Relaxed crystal structures

Rb3YBr6 (P21/c), relaxed in r2SCAN+rVV10:
{"group": "P2_1/n", "cell": {"a": 7.758, "b": 8.614, "c": 11.331, "beta": 92.32}, "sites": [["Y", "2a", 0, 0, 0], ["Rb", "2d", 0, 0, 0.5], ["Rb", "4e", 0.5381, 0.9113, 0.2477], ["Br", "4e", 0.1308, 0.0504, 0.2292], ["Br", "4e", 0.7025, 0.1655, 0.0516], ["Br", "4e", 0.1531, 0.2788, 0.9298]]}

Cs3YBr6 (P21/c), relaxed in r2SCAN+rVV10:
{"group": "P2_1/n", "cell": {"a": 7.958, "b": 8.966, "c": 11.817, "beta": 92.19}, "sites": [["Y", "2a", 0, 0, 0], ["Cs", "2d", 0, 0, 0.5], ["Cs", "4e", 0.539, 0.9149, 0.2513], ["Br", "4e", 0.1151, 0.0435, 0.2229], ["Br", "4e", 0.7061, 0.1577, 0.0437], ["Br", "4e", 0.1489, 0.2703, 0.9376]]}

Cs2KYBr6 (P21/c), relaxed in r2SCAN+rVV10:
{"group": "P2_1/n", "cell": {"a": 7.964, "b": 8.353, "c": 11.655, "beta": 90.27}, "sites": [["Y", "2a", 0, 0, 0], ["K", "2d", 0, 0, 0.5], ["Cs", "4e", 0.5197, 0.9384, 0.2512], ["Br", "4e", 0.0653, 0.0076, 0.2347], ["Br", "4e", 0.7112, 0.1825, 0.0334], ["Br", "4e", 0.1815, 0.2818, 0.9676]]}

Rb2KYBr6 (P21/c), relaxed in r2SCAN+rVV10:
{"group": "P2_1/n", "cell": {"a": 7.68, "b": 8.417, "c": 11.297, "beta": 91.02}, "sites": [["Y", "2a", 0, 0, 0], ["K", "2d", 0, 0, 0.5], ["Rb", "4e", 0.5344, 0.9137, 0.2509], ["Br", "4e", 0.1116, 0.0326, 0.2343], ["Br", "4e", 0.699, 0.1723, 0.0501], ["Br", "4e", 0.1647, 0.2862, 0.943]]}

Cs3YBr6 (P42/m), relaxed in r2SCAN+rVV10:
{"group": "P4_2/m", "cell": {"a": 9.733, "c": 7.97}, "sites": [["Y", "2c", 0, 0.5, 0], ["Cs", "2a", 0, 0, 0], ["Cs", "4j", 0.2362, 0.5911, 0.5], ["Br", "4j", 0.2742, 0.5796, 0], ["Br", "8k", 0.0647, 0.3059, 0.247]]}

Rb2KYBr6 (P42/m), relaxed in r2SCAN+rVV10:
{"group": "P4_2/m", "cell": {"a": 9.359, "c": 7.717}, "sites": [["Y", "2c", 0, 0.5, 0], ["K", "2a", 0, 0, 0], ["Rb", "4j", 0.2315, 0.5875, 0.5], ["Br", "4j", 0.2876, 0.5695, 0], ["Br", "8k", 0.0592, 0.2935, 0.2514]]}

Rb2KYBr6 (P21/c), relaxed in r2SCAN+rVV10:
{"group": "P2_1/c", "cell": {"a": 7.217, "b": 11.314, "c": 9.033, "beta": 108.83}, "sites": [["Y", "2a", 0, 0, 0], ["K", "2c", 0, 0, 0.5], ["Rb", "4e", 0.4971, 0.2638, 0.1273], ["Br", "4e", 0.8709, 0.2331, 0.9752], ["Br", "4e", 0.2846, 0.0505, 0.2928], ["Br", "4e", 0.2679, 0.0588, 0.8471]]}

Cs2KYBr6 (P42/m), relaxed in r2SCAN+rVV10:
{"group": "P4_2/m", "cell": {"a": 9.548, "c": 7.843}, "sites": [["Y", "2c", 0, 0.5, 0], ["K", "2a", 0, 0, 0], ["Cs", "4j", 0.232, 0.5904, 0.5], ["Br", "4j", 0.2788, 0.5761, 0], ["Br", "8k", 0.0613, 0.2934, 0.2446]]}

Cs2KYBr6 (P21/c), relaxed in r2SCAN+rVV10:
{"group": "P2_1/c", "cell": {"a": 7.374, "b": 11.61, "c": 9.102, "beta": 108.06}, "sites": [["Y", "2a", 0, 0, 0], ["K", "2c", 0, 0, 0.5], ["Cs", "4e", 0.4996, 0.2599, 0.1223], ["Br", "4e", 0.9031, 0.2326, 0.9746], ["Br", "4e", 0.2768, 0.0434, 0.2891], ["Br", "4e", 0.2677, 0.0412, 0.8451]]}
